Relaxed surfaces of CuIrO2 (R-3m)

Miller indices refer to the conventional cell with roughly a = 3.1 Å, c = 16.9 Å. A slab's termination, or an adsorbate's site, needn't be the most stable one. Unless it was free, the lattice is the bulk crystal's, which may come from another functional.

A (01-12) slab with CO added as an adsorbate (1 C, 6 Cu, 6 Ir and 13 O atoms), relaxed in r2SCAN with the first 8 atoms held:
26
Lattice="-6.3839 0 0 -3.1919 -5.8367 0 0 0 20.7238" pbc="T T F"
O -6.386 -3.387 6.009
O -3.193 -3.387 6.009
Ir -7.984 -4.49 6.531
Ir -4.791 -4.488 6.533
Cu -6.391 -1.679 6.593
Cu -3.189 -1.677 6.592
O -6.386 -5.741 7.059
O -3.195 -5.742 7.06
O -7.982 -4.342 8.53
O -4.79 -4.348 8.537
Ir -6.379 -5.497 9.108
Ir -3.202 -5.497 9.108
Cu -4.791 -2.578 9.132
Cu -1.598 -2.574 9.104
O -4.79 -0.795 9.689
O -1.598 -0.84 9.731
O -6.393 -5.165 11.147
O -3.188 -5.165 11.148
Cu -6.474 -3.363 11.501
Cu -3.106 -3.363 11.501
Ir -4.791 -0.592 11.674
Ir -1.599 -0.461 11.831
O -6.387 -1.693 12.169
O -3.194 -1.693 12.168
C -4.794 -5.753 13.56
O -4.799 -5.392 14.649

A (01-12) slab with H2O added as an adsorbate (6 Cu, 2 H, 6 Ir and 13 O atoms), relaxed in r2SCAN with the first 8 atoms held:
27
Lattice="-6.3839 0 0 -3.1919 -5.8367 0 0 0 20.7238" pbc="T T F"
O -6.386 -3.387 6.009
O -3.193 -3.387 6.009
Ir -7.984 -4.49 6.531
Ir -4.791 -4.488 6.533
Cu -6.391 -1.679 6.593
Cu -3.189 -1.677 6.592
O -6.386 -5.741 7.059
O -3.195 -5.742 7.06
O -7.98 -4.384 8.543
O -4.789 -4.384 8.545
Ir -6.384 -5.54 9.111
Ir -3.193 -5.54 9.113
Cu -4.79 -2.626 9.14
Cu -1.593 -2.619 9.101
O -4.791 -0.85 9.684
O -1.596 -0.861 9.682
O -6.377 -5.332 11.165
O -3.198 -5.339 11.16
Cu -6.347 -3.553 11.612
Cu -3.211 -3.576 11.709
Ir -4.786 -0.749 11.702
Ir -1.596 -0.747 11.697
O -6.377 -1.852 12.224
O -3.2 -1.833 12.231
H -8.037 -4.732 13.641
O -2.386 -4.183 13.961
H -1.98 -3.335 14.172

A (01-12) slab with H2O added as an adsorbate (6 Cu, 2 H, 6 Ir and 13 O atoms), relaxed in r2SCAN with the first 8 atoms held:
27
Lattice="-6.3839 0 0 -3.1919 -5.8367 0 0 0 20.7238" pbc="T T F"
O -6.386 -3.387 6.009
O -3.193 -3.387 6.009
Ir -7.984 -4.49 6.531
Ir -4.791 -4.488 6.533
Cu -6.391 -1.679 6.593
Cu -3.189 -1.677 6.592
O -6.386 -5.741 7.059
O -3.195 -5.742 7.06
O -7.992 -4.352 8.538
O -4.799 -4.36 8.54
Cu -1.597 -2.564 8.982
Ir -6.393 -5.512 9.112
Ir -3.211 -5.522 9.098
Cu -4.806 -2.584 9.084
O -1.607 -0.858 9.64
O -4.784 -0.827 9.68
O -6.435 -5.271 11.173
O -3.275 -5.305 11.161
Cu -3.275 -3.566 11.711
Cu -6.423 -3.494 11.655
Ir -4.903 -0.658 11.715
Ir -1.653 -0.645 11.747
O -6.424 -1.776 12.254
O -3.279 -1.828 12.342
H -3.087 -1.607 13.295
O -1.878 -0.292 13.695
H -1.104 -0.651 14.149

A (01-12) slab with H2O added as an adsorbate (6 Cu, 2 H, 6 Ir and 13 O atoms), relaxed in r2SCAN with the first 8 atoms held:
27
Lattice="-6.3839 0 0 -3.1919 -5.8367 0 0 0 20.7238" pbc="T T F"
O -6.386 -3.387 6.009
O -3.193 -3.387 6.009
Ir -7.984 -4.49 6.531
Ir -4.791 -4.488 6.533
Cu -6.391 -1.679 6.593
Cu -3.189 -1.677 6.592
O -6.386 -5.741 7.059
O -3.195 -5.742 7.06
O -7.981 -4.364 8.537
O -4.791 -4.372 8.54
Ir -6.384 -5.523 9.109
Ir -3.197 -5.522 9.11
Cu -4.799 -2.606 9.126
Cu -1.591 -2.59 9.063
O -1.598 -0.856 9.695
O -4.791 -0.83 9.683
O -6.379 -5.287 11.16
O -3.198 -5.288 11.162
Cu -6.378 -3.508 11.608
Cu -3.199 -3.51 11.612
Ir -4.788 -0.699 11.691
Ir -1.597 -0.664 11.729
O -6.364 -1.813 12.248
O -3.214 -1.815 12.249
O -1.596 -0.525 13.838
H -2.371 -1.11 13.96
H -0.818 -1.105 13.96

A (01-12) slab (6 Cu, 6 Ir and 12 O atoms), relaxed in r2SCAN with the first 8 atoms held:
24
Lattice="-6.3839 0 0 -3.1919 -5.8367 0 0 0 20.7238" pbc="T T F"
O -6.386 -3.387 6.009
O -3.193 -3.387 6.009
Ir -7.984 -4.49 6.531
Ir -4.791 -4.488 6.533
Cu -6.391 -1.679 6.593
Cu -3.189 -1.677 6.592
O -6.386 -5.741 7.059
O -3.195 -5.742 7.06
O -7.981 -4.376 8.541
O -4.79 -4.375 8.542
Ir -6.386 -5.53 9.112
Ir -3.194 -5.529 9.112
Cu -4.791 -2.614 9.122
Cu -1.596 -2.612 9.114
O -4.79 -0.846 9.684
O -1.597 -0.847 9.684
O -6.385 -5.314 11.162
O -3.195 -5.314 11.163
Cu -6.384 -3.538 11.622
Cu -3.195 -3.538 11.623
Ir -4.79 -0.728 11.694
Ir -1.598 -0.73 11.693
O -6.385 -1.833 12.214
O -3.194 -1.832 12.214
